Relaxed structures: C2/c Nb2O5(100) on Fm-3m ZrO2(110)

2 cells of Nb2O5(100) on 3 of ZrO2(110), with [010] along [001]; the film is strained by +4.4% and −2.8% in the plane and −0.5% along its normal. The learned potential PET-MAD placed the film on the substrate, for up to three pairs of terminations. DFT then relaxed up to 6 Å on each side of the interface, with the rest of the substrate held and the rest of the film rigid, and the same atoms of each slab alone.

The interface (24 Nb, 126 O and 33 Zr atoms), relaxed in r2SCAN+rVV10:
183
Lattice="0 5.0807 0 -10.7778 0 0 0 0 50.4" pbc="T T F"
O -8.981 1.227 6.583
O -5.389 1.227 6.583
O -1.796 1.227 6.583
O -8.982 3.863 6.583
O -5.389 3.863 6.583
O -1.797 3.863 6.583
Zr -7.184 5.079 6.847
Zr -3.592 5.079 6.847
Zr 0.001 5.079 6.847
Zr -8.98 2.539 8.237
Zr -5.387 2.539 8.237
Zr -1.795 2.539 8.237
O -7.184 1.272 8.42
O -3.592 1.272 8.42
O 0.001 1.272 8.42
O -10.776 3.796 8.419
O -7.184 3.796 8.419
O -3.591 3.796 8.419
O -8.981 1.271 10.213
O -5.388 1.271 10.213
O -1.796 1.271 10.213
O -8.981 3.819 10.214
O -5.389 3.819 10.214
O -1.796 3.819 10.214
Zr -7.186 0 10.287
Zr -3.593 0 10.287
Zr 0 0 10.287
O -7.185 1.27 12.002
O -3.593 1.27 12.002
O 0 1.27 12.002
Zr -8.982 2.54 12.002
Zr -5.389 2.54 12.002
Zr -1.796 2.54 12.002
O -7.185 3.811 12.002
O -3.593 3.811 12.002
O 0 3.811 12.002
Zr -7.185 0 13.798
Zr -3.593 0 13.798
Zr 0 0 13.798
O -8.982 1.27 13.798
O -5.389 1.27 13.798
O -1.796 1.27 13.798
O -8.982 3.811 13.798
O -5.389 3.811 13.798
O -1.796 3.811 13.798
O -7.185 1.27 15.595
O -3.593 1.27 15.595
O 0 1.27 15.595
Zr -8.982 2.54 15.595
Zr -5.389 2.54 15.595
Zr -1.796 2.54 15.595
O -7.185 3.811 15.595
O -3.593 3.811 15.595
O 0 3.811 15.595
Zr -7.185 0 17.391
Zr -3.593 0 17.391
Zr 0 0 17.391
O -8.982 1.27 17.391
O -5.389 1.27 17.391
O -1.796 1.27 17.391
O -8.982 3.811 17.391
O -5.389 3.811 17.391
O -1.796 3.811 17.391
O -7.185 1.27 19.187
O -3.593 1.27 19.187
O 0 1.27 19.187
Zr -8.982 2.54 19.187
Zr -5.389 2.54 19.187
Zr -1.796 2.54 19.187
O -7.185 3.811 19.187
O -3.593 3.811 19.187
O 0 3.811 19.187
Zr -10.764 0.008 20.922
O -5.396 1.102 20.879
O -8.89 1.196 21.025
O -1.882 1.232 20.99
O -9.167 3.694 21.021
O -5.378 3.67 21.043
O -1.611 3.739 21.033
Zr -7.165 5.043 20.977
Zr -3.608 5.079 20.973
O -0.026 1.168 22.653
O -7.369 3.864 22.712
O -3.411 3.857 22.732
O -7.038 1.334 22.797
O -3.727 1.327 22.761
Zr -1.793 2.436 22.833
Zr -8.964 2.372 22.865
Zr -5.381 2.589 22.863
O -10.721 3.57 23.367
O -5.379 3.936 24.304
O -9.05 0.894 24.351
O -1.808 1.078 24.359
Zr -7.085 0.043 24.466
Zr -3.635 0 24.456
Zr -0.131 5.061 24.701
O -5.33 1.334 24.868
O -2.13 3.64 25.016
O -8.126 3.353 25.096
O -6.914 0.155 26.538
O -9.711 4.751 26.539
O -3.979 4.849 26.503
O -1.23 0.241 26.648
Nb -8.034 3.58 27.005
Nb -5.282 1.18 27.098
O -3.64 2.251 27.116
Nb -2.408 3.647 27.06
O -6.33 2.746 27.281
O -8.98 2.023 27.478
O -0.838 2.642 27.469
Nb -10.585 1.028 27.678
O -5.427 0.574 28.889
O -8.251 4.309 28.903
O -2.731 4.268 28.908
O -0.061 0.161 29.265
O -7.351 2.123 30.32
O -1.987 2.072 30.32
O -10.045 2.604 30.271
O -4.671 2.721 30.317
Nb -8.624 3.721 30.625
Nb -3.216 3.729 30.643
Nb -5.912 1.106 30.686
Nb -0.566 1.119 30.865
O -6.773 4.584 31.441
O -9.451 0.207 31.526
O -4.065 0.247 31.454
O -1.406 4.546 31.527
O -5.754 2.036 32.615
O -0.366 2.036 32.615
O -8.444 2.778 32.613
O -3.055 2.778 32.613
Nb -9.28 1.161 33.388
Nb -3.891 1.161 33.388
Nb -6.592 3.634 33.393
Nb -1.203 3.634 33.393
O -7.845 0.165 33.779
O -2.456 0.165 33.779
O -10.544 4.654 33.768
O -5.155 4.654 33.768
O -9.747 1.821 35.123
O -4.358 1.821 35.123
O -7.068 2.988 35.123
O -1.679 2.988 35.123
O -6.284 0.163 36.474
O -0.895 0.163 36.474
O -8.98 4.646 36.465
O -3.591 4.646 36.465
Nb -10.234 1.176 36.851
Nb -4.845 1.176 36.851
Nb -7.547 3.651 36.854
Nb -2.158 3.651 36.854
O -8.378 2.037 37.631
O -2.989 2.037 37.631
O -5.678 2.779 37.629
O -0.289 2.779 37.629
O -10.056 0.237 38.75
O -4.667 0.237 38.75
O -7.366 4.577 38.751
O -1.977 4.577 38.751
Nb -8.19 1.113 39.516
Nb -2.801 1.113 39.516
Nb -5.493 3.701 39.51
Nb -0.105 3.701 39.51
O -6.737 2.087 39.904
O -1.348 2.087 39.904
O -9.432 2.726 39.91
O -4.043 2.726 39.91
O -8.666 0.527 41.273
O -3.277 0.527 41.273
O -5.976 4.294 41.262
O -0.588 4.294 41.262
Nb -8.719 1.033 43.086
Nb -3.33 1.033 43.086
Nb -6.034 3.774 43.071
Nb -0.645 3.774 43.071
O -10.217 2.331 43.219
O -4.828 2.331 43.219
O -7.537 2.564 43.205
O -2.148 2.564 43.205
O -7.302 0.011 43.818
O -1.913 0.011 43.818
O -10.012 4.886 43.808
O -4.623 4.886 43.808

The strained slab of C2/c Nb2O5(100) alone (24 Nb and 60 O atoms), relaxed in r2SCAN+rVV10:
84
Lattice="0 5.0807 0 -10.7778 0 0 0 0 30.72" pbc="T T F"
O -6.871 0.039 6.683
O -1.482 0.039 6.683
O -9.562 4.824 6.676
O -4.173 4.825 6.676
O -9.323 2.32 7.315
O -3.933 2.319 7.315
O -6.623 2.542 7.311
O -1.234 2.543 7.311
Nb -10.718 1.037 7.401
Nb -5.329 1.037 7.401
Nb -8.022 3.801 7.404
Nb -2.633 3.801 7.404
O -5.43 0.514 9.219
O -0.041 0.514 9.219
O -8.124 4.321 9.222
O -2.735 4.321 9.222
O -7.358 2.103 10.581
O -1.969 2.103 10.581
O -10.053 2.727 10.583
O -4.664 2.727 10.583
Nb -5.905 1.111 10.961
Nb -0.517 1.111 10.961
Nb -8.598 3.714 10.961
Nb -3.209 3.714 10.961
O -9.434 0.252 11.73
O -4.045 0.252 11.73
O -6.742 4.581 11.733
O -1.353 4.581 11.732
O -5.736 2.045 12.857
O -0.347 2.045 12.857
O -8.425 2.787 12.855
O -3.036 2.787 12.855
Nb -9.261 1.169 13.63
Nb -3.872 1.169 13.63
Nb -6.573 3.643 13.636
Nb -1.184 3.643 13.636
O -7.826 0.174 14.021
O -2.437 0.174 14.021
O -10.525 4.663 14.01
O -5.136 4.663 14.01
O -9.728 1.829 15.365
O -4.339 1.829 15.365
O -7.049 2.997 15.366
O -1.66 2.997 15.366
O -6.265 0.171 16.716
O -0.876 0.171 16.716
O -8.962 4.654 16.707
O -3.573 4.654 16.707
Nb -10.215 1.185 17.093
Nb -4.826 1.185 17.093
Nb -7.528 3.66 17.096
Nb -2.139 3.66 17.096
O -8.359 2.046 17.873
O -2.971 2.046 17.873
O -5.659 2.788 17.871
O -0.271 2.788 17.871
O -10.037 0.246 18.992
O -4.648 0.246 18.992
O -7.347 4.585 18.993
O -1.958 4.585 18.993
Nb -8.171 1.121 19.758
Nb -2.782 1.121 19.758
Nb -5.474 3.71 19.752
Nb -0.086 3.71 19.752
O -6.718 2.096 20.146
O -1.329 2.096 20.146
O -9.414 2.735 20.153
O -4.025 2.735 20.153
O -8.648 0.536 21.515
O -3.259 0.536 21.515
O -5.958 4.303 21.504
O -0.569 4.303 21.504
Nb -8.7 1.042 23.328
Nb -3.311 1.042 23.328
Nb -6.015 3.783 23.313
Nb -0.626 3.783 23.313
O -7.518 2.573 23.447
O -2.129 2.573 23.447
O -10.198 2.34 23.461
O -4.809 2.34 23.461
O -7.283 0.02 24.06
O -1.894 0.02 24.06
O -9.993 4.894 24.05
O -4.604 4.894 24.05
